Relaxed structures: I41/amd Sn(100) on Cmcm Hf3AlN(001)

2 cells of Sn(100) on 2 of Hf3AlN(001), with [001] along [100]; the film is strained by +3.4% and −3.0% in the plane and +0.6% along its normal. The learned potential PET-MAD placed the film on the substrate, for up to three pairs of terminations. DFT then relaxed up to 6 Å on each side of the interface, with the rest of the substrate held and the rest of the film rigid, and the same atoms of each slab alone.

The interface (6 Al, 18 Hf, 6 N and 16 Sn atoms), relaxed in r2SCAN+rVV10:
46
Lattice="3.2948 0 0 0 11.3254 0 0 0 35.84" pbc="T T F"
Al 0.002 2.787 6.525
Al 1.649 8.45 6.525
Hf 1.646 5.165 6.767
Hf 3.293 10.828 6.767
Hf 1.646 1.46 8.491
Hf 3.294 7.123 8.491
N 1.647 5.649 8.894
N 3.294 11.312 8.894
Hf 3.294 4.194 9.23
Hf 1.646 9.857 9.23
Hf 0.001 0.471 11.066
Al 1.649 2.783 11.076
Hf 1.648 6.134 11.066
Al 0.001 8.445 11.076
Hf 0 4.207 12.903
Hf 1.647 9.87 12.903
N 0 0 13.275
N 1.647 5.663 13.275
Hf 1.647 1.465 13.683
Hf 3.294 7.117 13.669
Hf 1.647 5.083 15.431
Al 1.647 8.587 15.461
Hf 3.293 10.883 15.503
Al 3.294 2.771 15.652
Hf 3.293 7.101 17.189
N 1.645 5.697 17.537
Hf 1.645 1.383 17.672
N 3.289 11.228 17.69
Hf 3.291 4.339 18.148
Hf 1.642 9.792 18.053
Sn 3.286 8.156 20.152
Sn 3.275 2.374 20.305
Sn 1.621 5.371 20.517
Sn 1.586 11.149 20.643
Sn 3.191 8.234 23.197
Sn 3.152 2.585 23.32
Sn 1.902 5.421 23.373
Sn 2.032 11.068 23.439
Sn 0.197 2.567 26.301
Sn 1.414 5.4 26.3
Sn 0.197 8.23 26.301
Sn 1.414 11.063 26.3
Sn 3.158 2.571 29.261
Sn 1.749 5.4 29.26
Sn 3.158 8.234 29.261
Sn 1.749 11.063 29.26

The strained slab of I41/amd Sn(100) alone (16 Sn atoms), relaxed in r2SCAN+rVV10:
16
Lattice="3.2948 0 0 0 11.3254 0 0 0 22.4" pbc="T T F"
Sn 0.065 2.606 6.828
Sn 1.559 5.438 6.826
Sn 0.064 8.269 6.827
Sn 1.558 11.101 6.827
Sn 3.166 2.607 9.722
Sn 1.753 5.438 9.72
Sn 3.166 8.27 9.721
Sn 1.753 11.101 9.721
Sn 0.204 2.609 12.674
Sn 1.42 5.442 12.672
Sn 0.204 8.271 12.674
Sn 1.42 11.104 12.672
Sn 3.164 2.613 15.634
Sn 1.755 5.442 15.632
Sn 3.164 8.275 15.634
Sn 1.755 11.104 15.632

The interface (6 Al, 18 Hf, 6 N and 16 Sn atoms), relaxed in r2SCAN+rVV10:
46
Lattice="3.2948 0 0 0 11.3254 0 0 0 35.84" pbc="T T F"
Hf 0.003 4.183 6.689
Hf 1.65 9.846 6.689
N 1.645 5.598 6.849
N 3.292 11.261 6.849
Hf 1.645 1.432 7.295
Hf 3.292 7.094 7.295
Al 0.007 2.844 9.158
Hf 1.649 5.199 9.178
Al 1.654 8.507 9.158
Hf 0.002 10.862 9.178
Hf 1.647 1.463 11.029
Hf 3.294 7.125 11.029
N 0 0 11.38
N 1.647 5.663 11.38
Hf 0 4.207 11.752
Hf 1.647 9.87 11.752
Hf 3.291 0.482 13.58
Al 1.646 2.807 13.593
Hf 1.647 6.146 13.604
Al 3.293 8.456 13.608
Hf 3.293 4.22 15.48
Hf 1.642 9.859 15.499
N 1.648 5.653 15.826
N 3.286 11.306 15.763
Hf 1.632 1.477 16.108
Hf 0.007 7.142 16.193
Al 3.265 2.763 17.984
Hf 1.645 5.185 18.035
Hf 3.28 10.941 17.982
Al 1.66 8.527 18.101
Sn 1.513 1.137 20.097
Sn 0.141 6.815 20.051
Sn 3.095 3.886 20.49
Sn 2.909 9.611 20.583
Sn 1.276 0.994 23.137
Sn 0.953 6.589 23.143
Sn 2.282 3.85 23.325
Sn 1.982 9.428 23.36
Sn 0.918 0.959 26.18
Sn 2.996 3.789 26.181
Sn 0.918 6.622 26.18
Sn 2.996 9.451 26.181
Sn 1.253 0.959 29.14
Sn 2.662 3.793 29.141
Sn 1.253 6.622 29.14
Sn 2.662 9.456 29.141

The slab of Cmcm Hf3AlN(001) alone (6 Al, 18 Hf and 6 N atoms), relaxed in r2SCAN+rVV10:
30
Lattice="3.2948 0 0 0 11.3254 0 0 0 25.6" pbc="T T F"
Hf 0.003 4.183 7.076
Hf 1.65 9.846 7.076
N 1.645 5.598 7.235
N 3.292 11.261 7.235
Hf 1.645 1.432 7.682
Hf 3.292 7.094 7.682
Al 0.007 2.844 9.545
Al 1.654 8.507 9.545
Hf 1.649 5.199 9.565
Hf 0.002 10.862 9.565
Hf 1.647 1.463 11.416
Hf 3.294 7.125 11.416
N 0 0 11.767
N 1.647 5.663 11.767
Hf 0 4.207 12.139
Hf 1.647 9.87 12.139
Hf 0 0.489 13.98
Al 1.647 2.786 13.982
Hf 1.647 6.152 13.98
Al 0 8.448 13.982
Hf 0 4.204 15.818
Hf 1.648 9.867 15.818
N 1.648 5.654 16.171
N 0 11.317 16.171
Hf 1.648 1.483 16.574
Hf 0 7.146 16.574
Hf 1.648 5.19 18.287
Hf 0.001 10.853 18.287
Al 0.001 2.844 18.524
Al 1.649 8.506 18.525
